Relaxed structures from a DFT study of As on P's site at the Ga core of the Lomer edge dislocation in GaP (F-43m)

They can include metastable forms and reference structures, such as a clean host or a free molecule. Learned potentials proposed many of the starting structures, and made any amorphous part.

The defect in the dipole's cell (AsGa280P279, charge +2), relaxed in r2SCAN:
560
Lattice="19.1433 -19.3605 -1.9294 19.1434 19.3605 1.9258 0 0 15.4207" pbc="T T T"
Ga 19.166 -17.299 -0.004
P 17.364 -15.863 -0.005
P 21.182 -15.917 -0.005
Ga 19.662 -11.769 -0.005
Ga 23.499 -11.808 -0.005
Ga 15.915 -11.666 -0.005
Ga 12.151 -11.501 -0.003
P 25.494 -10.456 -0.002
P 21.599 -10.39 -0.005
P 14.082 -10.254 -0.005
P 17.824 -10.33 -0.006
P 10.21 -10.247 -0.001
Ga 8.282 -6.414 0.001
Ga 12.129 -6.413 -0.004
Ga 15.886 -6.302 -0.007
Ga 19.61 -6.224 -0.004
Ga 23.462 -6.21 -0.004
Ga 27.385 -6.128 -0.003
Ga 31.323 -6.129 -0.002
P 10.208 -5.168 -0.001
P 6.454 -5.019 0.003
P 13.96 -5.017 -0.005
P 17.674 -4.839 -0.003
P 21.481 -4.826 -0.003
P 25.363 -4.77 -0.003
P 33.344 -4.771 -0.003
P 29.354 -4.657 -0.003
Ga 8.983 -1.199 0
Ga 11.416 -1.2 -0.003
Ga 5.299 -0.797 0.005
Ga 15.113 -0.8 0.003
Ga 1.455 -0.713 -0.001
Ga 18.963 -0.715 -0.002
Ga 22.844 -0.669 -0.002
Ga 35.864 -0.668 -0.004
Ga 26.79 -0.574 -0.002
Ga 31.919 -0.573 -0.004
P 18.782 -18.643 1.924
Ga 21.399 -14.551 1.923
Ga 17.586 -14.504 1.923
P 23.41 -13.206 1.922
P 19.544 -13.136 1.922
P 15.839 -12.988 1.923
Ga 10.209 -8.959 1.926
Ga 14.079 -8.963 1.922
Ga 17.835 -8.992 1.922
Ga 21.61 -9.001 1.923
Ga 25.49 -9.024 1.925
P 8.273 -7.701 1.929
P 12.147 -7.7 1.924
P 15.953 -7.616 1.921
P 19.701 -7.59 1.923
P 23.537 -7.612 1.924
P 27.422 -7.565 1.925
Ga 10.197 -3.895 1.927
Ga 6.556 -3.711 1.932
Ga 13.85 -3.708 1.921
Ga 17.486 -3.487 1.925
Ga 21.301 -3.453 1.925
Ga 25.234 -3.373 1.925
Ga 33.475 -3.373 1.925
Ga 29.355 -3.224 1.925
P 8.45 -2.439 1.926
P 11.954 -2.442 1.926
P 4.898 -2.131 1.931
P 15.516 -2.132 1.93
P 19.298 -2.063 1.926
P 23.155 -2.03 1.926
P 35.551 -2.03 1.924
P 27.159 -1.925 1.925
P 31.549 -1.925 1.924
Ga 7.857 1.827 1.927
Ga 12.551 1.822 1.93
Ga 3.881 2.013 1.925
Ga 16.533 2.009 1.928
Ga 20.395 2.059 1.927
Ga 24.181 2.121 1.927
Ga 34.527 2.122 1.922
Ga 27.704 2.579 1.924
Ga 31.003 2.579 1.924
P 10.207 2.979 1.942
P 5.99 3.324 1.925
P 14.424 3.317 1.931
P 18.378 3.439 1.929
P 22.198 3.496 1.928
P 25.761 3.777 1.926
P 32.945 3.778 1.923
P 29.353 4.127 1.924
Ga 8.268 7.421 1.931
Ga 12.15 7.419 1.932
Ga 16.06 7.549 1.93
Ga 19.898 7.588 1.93
Ga 23.647 7.693 1.928
Ga 27.413 7.859 1.926
P 10.21 8.88 1.928
P 14.068 8.903 1.93
P 17.962 8.966 1.93
P 21.737 9.027 1.93
P 25.482 9.106 1.928
Ga 16.102 13.15 1.927
Ga 19.951 13.136 1.928
Ga 23.671 13.055 1.93
P 18.081 14.534 1.927
P 21.887 14.52 1.927
P 21.183 -15.917 3.85
Ga 19.662 -11.769 3.849
Ga 23.5 -11.808 3.85
P 21.6 -10.39 3.85
P 17.824 -10.33 3.849
Ga 15.886 -6.302 3.848
P 13.959 -5.017 3.85
Ga 19.167 -17.299 3.851
P 17.365 -15.863 3.851
Ga 15.915 -11.666 3.85
Ga 12.151 -11.501 3.852
P 25.496 -10.459 3.851
P 14.082 -10.254 3.85
P 10.21 -10.247 3.854
Ga 8.283 -6.414 3.857
Ga 12.128 -6.413 3.851
Ga 19.61 -6.224 3.851
Ga 23.461 -6.209 3.851
Ga 27.385 -6.127 3.852
Ga 31.323 -6.128 3.853
P 10.208 -5.168 3.854
P 6.455 -5.019 3.858
P 17.674 -4.84 3.853
P 21.48 -4.826 3.852
P 25.363 -4.77 3.852
P 33.344 -4.771 3.852
P 29.354 -4.656 3.852
Ga 8.985 -1.199 3.855
Ga 11.416 -1.202 3.853
Ga 5.308 -0.79 3.856
Ga 15.104 -0.792 3.853
Ga 1.458 -0.713 3.854
Ga 18.96 -0.714 3.853
Ga 22.842 -0.669 3.853
Ga 35.865 -0.668 3.851
Ga 26.79 -0.574 3.853
Ga 31.919 -0.573 3.852
P 7.417 0.504 3.853
P 12.996 0.497 3.858
P 3.51 0.668 3.853
P 16.907 0.665 3.856
P 20.78 0.716 3.855
P 24.664 0.79 3.854
P 34.043 0.791 3.85
P 28.233 1.3 3.852
P 30.473 1.3 3.852
Ga 10.208 4.45 3.862
Ga 6.157 4.713 3.853
Ga 14.257 4.708 3.858
Ga 18.16 4.805 3.857
Ga 21.977 4.854 3.856
Ga 25.662 5.097 3.854
Ga 33.045 5.097 3.85
Ga 29.354 5.372 3.852
P 8.25 5.966 3.855
P 12.167 5.965 3.857
P 16.149 6.149 3.858
P 20.017 6.22 3.857
P 23.724 6.371 3.855
P 27.421 6.579 3.853
P 31.286 6.579 3.851
Ga 10.21 10.326 3.855
Ga 14.072 10.335 3.857
Ga 17.952 10.357 3.857
Ga 21.725 10.366 3.857
Ga 25.482 10.396 3.856
P 16.025 11.746 3.856
P 23.608 11.741 3.857
P 12.141 11.795 3.855
P 19.86 11.768 3.856
Ga 18.262 15.908 3.854
Ga 22.072 15.874 3.856
P 20.262 17.298 3.853
P 18.782 -18.643 5.779
Ga 21.398 -14.551 5.778
Ga 17.586 -14.504 5.778
P 23.41 -13.206 5.777
P 19.544 -13.135 5.777
P 15.839 -12.988 5.778
Ga 10.209 -8.959 5.781
Ga 14.079 -8.964 5.778
Ga 17.835 -8.992 5.777
Ga 21.61 -9.001 5.777
Ga 25.49 -9.025 5.777
P 8.273 -7.701 5.784
P 12.147 -7.701 5.779
P 15.953 -7.616 5.777
P 19.701 -7.591 5.778
P 23.537 -7.612 5.778
P 27.422 -7.565 5.779
Ga 10.197 -3.894 5.782
Ga 6.556 -3.711 5.787
Ga 13.85 -3.708 5.776
Ga 17.483 -3.484 5.779
Ga 21.3 -3.453 5.78
Ga 25.233 -3.373 5.78
Ga 33.475 -3.373 5.78
Ga 29.355 -3.225 5.78
P 8.45 -2.438 5.781
P 11.954 -2.441 5.782
P 4.902 -2.127 5.782
P 15.511 -2.128 5.781
P 19.297 -2.062 5.781
P 23.154 -2.03 5.781
P 35.552 -2.03 5.779
P 27.159 -1.925 5.78
P 31.55 -1.925 5.779
Ga 7.861 1.827 5.78
Ga 12.547 1.822 5.784
Ga 3.883 2.014 5.781
Ga 16.53 2.011 5.783
Ga 20.394 2.059 5.782
Ga 24.18 2.121 5.782
Ga 34.527 2.123 5.778
Ga 27.703 2.579 5.78
Ga 31.003 2.579 5.779
P 10.207 2.976 5.782
P 5.993 3.324 5.779
P 14.422 3.318 5.785
P 18.377 3.439 5.784
P 22.198 3.496 5.783
P 25.761 3.777 5.781
P 32.945 3.777 5.778
P 29.353 4.127 5.78
Ga 8.271 7.415 5.781
Ga 12.146 7.414 5.783
Ga 16.059 7.549 5.784
Ga 19.898 7.587 5.785
Ga 23.647 7.693 5.783
Ga 27.413 7.859 5.781
P 10.209 8.879 5.782
P 14.065 8.9 5.783
P 17.961 8.966 5.785
P 21.737 9.027 5.785
P 25.482 9.105 5.783
Ga 19.951 13.136 5.784
Ga 23.672 13.055 5.785
Ga 16.103 13.151 5.782
P 18.082 14.534 5.782
P 21.887 14.519 5.784
Ga 19.166 -17.299 7.707
P 17.364 -15.863 7.706
P 21.182 -15.917 7.705
Ga 19.662 -11.769 7.704
Ga 23.499 -11.808 7.705
Ga 15.915 -11.666 7.705
Ga 12.151 -11.501 7.707
P 25.494 -10.456 7.704
P 21.599 -10.39 7.705
P 14.082 -10.254 7.706
P 17.824 -10.33 7.704
P 10.21 -10.247 7.709
Ga 8.283 -6.414 7.712
Ga 12.128 -6.413 7.706
Ga 15.886 -6.302 7.703
Ga 19.61 -6.224 7.705
Ga 23.462 -6.21 7.706
Ga 27.385 -6.128 7.707
Ga 31.323 -6.129 7.708
P 10.208 -5.168 7.709
P 6.455 -5.019 7.713
P 13.959 -5.017 7.705
P 17.674 -4.84 7.705
P 21.48 -4.826 7.707
P 25.363 -4.77 7.707
P 33.344 -4.771 7.707
P 29.354 -4.657 7.707
Ga 8.985 -1.199 7.71
Ga 11.416 -1.202 7.708
Ga 5.308 -0.79 7.71
Ga 15.104 -0.792 7.707
Ga 1.458 -0.713 7.71
Ga 18.96 -0.714 7.709
Ga 22.842 -0.669 7.708
Ga 35.865 -0.668 7.706
Ga 26.79 -0.574 7.708
Ga 31.919 -0.573 7.707
P 7.418 0.504 7.706
P 12.996 0.497 7.712
P 3.51 0.668 7.708
P 16.907 0.665 7.711
P 20.78 0.716 7.71
P 24.664 0.79 7.709
P 34.043 0.791 7.705
P 28.233 1.3 7.707
P 30.473 1.3 7.707
Ga 10.208 4.45 7.702
Ga 6.157 4.713 7.706
Ga 14.257 4.708 7.711
Ga 18.16 4.805 7.712
Ga 21.977 4.854 7.711
Ga 25.662 5.097 7.709
Ga 33.045 5.098 7.706
Ga 29.354 5.372 7.707
P 8.25 5.966 7.707
P 12.167 5.965 7.709
P 16.149 6.149 7.712
P 20.017 6.22 7.712
P 23.724 6.371 7.71
P 27.421 6.579 7.708
P 31.286 6.579 7.706
Ga 10.21 10.326 7.709
Ga 14.072 10.335 7.709
Ga 17.951 10.357 7.712
Ga 21.725 10.366 7.712
Ga 25.482 10.396 7.711
P 16.025 11.746 7.71
P 23.608 11.741 7.712
P 12.141 11.795 7.709
P 19.86 11.767 7.711
Ga 18.263 15.908 7.709
Ga 22.075 15.876 7.71
P 20.263 17.299 7.708
P 18.779 -18.643 9.634
Ga 21.397 -14.551 9.633
Ga 17.585 -14.504 9.633
P 23.409 -13.205 9.632
P 19.543 -13.135 9.632
P 15.838 -12.988 9.633
Ga 10.209 -8.959 9.636
Ga 14.079 -8.963 9.633
Ga 17.835 -8.992 9.632
Ga 21.61 -9.001 9.633
Ga 25.491 -9.027 9.634
P 8.273 -7.701 9.639
P 12.147 -7.7 9.634
P 15.953 -7.616 9.632
P 19.701 -7.59 9.633
P 23.538 -7.613 9.634
P 27.422 -7.565 9.635
Ga 10.197 -3.896 9.636
Ga 6.556 -3.711 9.642
Ga 13.85 -3.708 9.631
Ga 17.486 -3.487 9.632
Ga 21.301 -3.453 9.635
Ga 25.234 -3.373 9.635
Ga 33.475 -3.373 9.635
Ga 29.355 -3.225 9.635
P 8.45 -2.439 9.636
P 11.954 -2.442 9.638
P 4.898 -2.131 9.633
P 15.516 -2.132 9.632
P 19.298 -2.063 9.636
P 23.155 -2.03 9.636
P 35.551 -2.03 9.634
P 27.159 -1.925 9.635
P 31.549 -1.925 9.634
Ga 7.857 1.827 9.634
Ga 12.551 1.822 9.637
Ga 3.881 2.013 9.636
Ga 16.533 2.009 9.638
Ga 20.395 2.059 9.638
Ga 24.181 2.121 9.637
Ga 34.527 2.122 9.633
Ga 27.704 2.579 9.635
Ga 31.003 2.579 9.635
P 10.207 2.979 9.623
P 5.99 3.324 9.633
P 14.424 3.317 9.64
P 18.378 3.439 9.639
P 22.198 3.496 9.638
P 25.761 3.777 9.636
P 32.945 3.778 9.633
P 29.353 4.127 9.635
Ga 8.268 7.421 9.632
Ga 12.15 7.419 9.633
Ga 16.06 7.549 9.639
Ga 19.898 7.588 9.639
Ga 23.647 7.693 9.638
Ga 27.413 7.859 9.636
P 10.209 8.88 9.636
P 14.068 8.902 9.636
P 17.961 8.966 9.64
P 21.737 9.027 9.64
P 25.482 9.106 9.638
Ga 16.102 13.15 9.638
Ga 19.951 13.135 9.638
Ga 23.671 13.055 9.64
P 18.081 14.534 9.637
P 21.887 14.519 9.636
Ga 10.206 4.478 11.524
Ga 19.162 -17.299 11.562
P 17.362 -15.862 11.561
P 21.174 -15.917 11.56
Ga 19.662 -11.769 11.56
Ga 23.5 -11.808 11.56
Ga 15.915 -11.666 11.561
Ga 12.151 -11.501 11.563
P 25.496 -10.459 11.562
P 21.6 -10.39 11.56
P 14.082 -10.254 11.561
P 17.824 -10.33 11.56
P 10.21 -10.247 11.564
Ga 8.282 -6.414 11.567
Ga 12.129 -6.413 11.561
Ga 15.886 -6.302 11.559
Ga 19.61 -6.224 11.561
Ga 23.462 -6.21 11.562
Ga 27.385 -6.128 11.562
Ga 31.322 -6.129 11.563
P 10.208 -5.168 11.564
P 6.454 -5.019 11.569
P 13.96 -5.017 11.56
P 17.674 -4.839 11.561
P 21.481 -4.826 11.562
P 25.363 -4.77 11.562
P 33.344 -4.771 11.563
P 29.354 -4.657 11.563
Ga 8.983 -1.199 11.566
Ga 11.417 -1.201 11.564
Ga 5.299 -0.797 11.56
Ga 15.113 -0.8 11.558
Ga 1.455 -0.713 11.565
Ga 18.963 -0.715 11.564
Ga 22.844 -0.669 11.563
Ga 35.864 -0.668 11.561
Ga 26.79 -0.574 11.563
Ga 31.918 -0.573 11.562
P 7.401 0.491 11.552
P 13.013 0.483 11.557
P 3.505 0.667 11.563
P 16.911 0.663 11.566
P 20.783 0.715 11.565
P 24.665 0.79 11.564
P 34.042 0.791 11.561
P 28.233 1.3 11.562
P 30.473 1.299 11.562
Ga 6.154 4.711 11.561
Ga 14.259 4.706 11.565
Ga 18.162 4.805 11.566
Ga 21.978 4.854 11.566
Ga 25.662 5.097 11.564
Ga 33.045 5.098 11.561
Ga 29.354 5.372 11.562
P 8.244 5.975 11.556
P 12.171 5.972 11.559
P 16.15 6.15 11.568
P 20.018 6.221 11.567
P 23.725 6.371 11.566
P 27.421 6.579 11.564
P 31.286 6.579 11.561
Ga 10.21 10.325 11.564
Ga 14.071 10.333 11.566
Ga 17.951 10.357 11.567
Ga 21.725 10.366 11.567
Ga 25.482 10.396 11.566
P 16.024 11.745 11.566
P 23.608 11.741 11.567
P 12.141 11.794 11.565
P 19.86 11.768 11.566
Ga 18.262 15.908 11.564
Ga 22.072 15.874 11.564
P 20.262 17.298 11.563
P 18.779 -18.643 13.49
Ga 21.397 -14.551 13.488
Ga 17.585 -14.504 13.488
P 23.409 -13.205 13.488
P 19.543 -13.135 13.488
P 15.838 -12.988 13.489
Ga 10.209 -8.959 13.492
Ga 14.079 -8.963 13.488
Ga 17.835 -8.992 13.487
Ga 21.61 -9.001 13.488
Ga 25.491 -9.026 13.489
P 8.273 -7.701 13.494
P 12.148 -7.7 13.489
P 15.953 -7.616 13.487
P 19.701 -7.59 13.488
P 23.538 -7.613 13.489
P 27.422 -7.565 13.49
Ga 10.197 -3.895 13.492
Ga 6.554 -3.711 13.497
Ga 13.85 -3.708 13.486
Ga 17.485 -3.486 13.489
Ga 21.301 -3.453 13.49
Ga 25.234 -3.373 13.49
Ga 33.474 -3.373 13.49
Ga 29.355 -3.225 13.49
P 8.449 -2.439 13.491
P 11.954 -2.442 13.493
P 4.899 -2.129 13.492
P 15.515 -2.13 13.492
P 19.298 -2.063 13.491
P 23.155 -2.031 13.491
P 35.551 -2.03 13.489
P 27.159 -1.925 13.49
P 31.549 -1.925 13.49
Ga 7.801 1.794 13.491
Ga 12.611 1.787 13.494
Ga 3.87 2.014 13.491
Ga 16.544 2.009 13.493
Ga 20.4 2.059 13.493
Ga 24.182 2.121 13.492
Ga 34.525 2.122 13.488
Ga 27.704 2.579 13.49
Ga 31.003 2.579 13.49
As 10.206 2.941 13.493
P 5.973 3.326 13.489
P 14.443 3.319 13.496
P 18.386 3.44 13.495
P 22.201 3.496 13.494
P 25.762 3.778 13.491
P 32.944 3.778 13.489
P 29.353 4.127 13.49
Ga 8.273 7.415 13.492
Ga 12.144 7.414 13.493
Ga 16.059 7.549 13.495
Ga 19.898 7.588 13.495
Ga 23.647 7.693 13.493
Ga 27.413 7.859 13.491
P 10.209 8.879 13.492
P 14.065 8.899 13.493
P 17.961 8.966 13.495
P 21.737 9.027 13.495
P 25.482 9.106 13.493
Ga 16.102 13.15 13.493
Ga 19.951 13.136 13.494
Ga 23.671 13.055 13.495
P 18.081 14.534 13.492
P 21.887 14.52 13.492
P 7.401 0.492 15.428
P 13.013 0.483 15.434
P 3.505 0.667 15.419
P 16.911 0.663 15.422
P 20.783 0.715 15.42
P 24.665 0.79 15.419
P 34.042 0.791 15.416
P 28.233 1.3 15.418
P 30.473 1.299 15.417
Ga 6.154 4.711 15.42
Ga 14.259 4.706 15.425
Ga 18.162 4.805 15.423
Ga 21.978 4.854 15.421
Ga 25.662 5.097 15.419
Ga 33.045 5.097 15.416
Ga 29.354 5.372 15.418
P 8.244 5.975 15.427
P 12.171 5.972 15.428
P 16.15 6.15 15.423
P 20.018 6.221 15.423
P 23.725 6.371 15.421
P 27.421 6.579 15.419
P 31.286 6.579 15.416
Ga 10.21 10.325 15.421
Ga 14.071 10.333 15.421
Ga 17.951 10.357 15.422
Ga 21.725 10.366 15.423
Ga 25.482 10.396 15.421
P 16.024 11.745 15.421
P 23.608 11.741 15.423
P 12.141 11.794 15.42
P 19.86 11.768 15.421
Ga 18.261 15.908 15.419
Ga 22.073 15.875 15.42
P 20.261 17.298 15.418
Ga 10.206 4.478 15.462
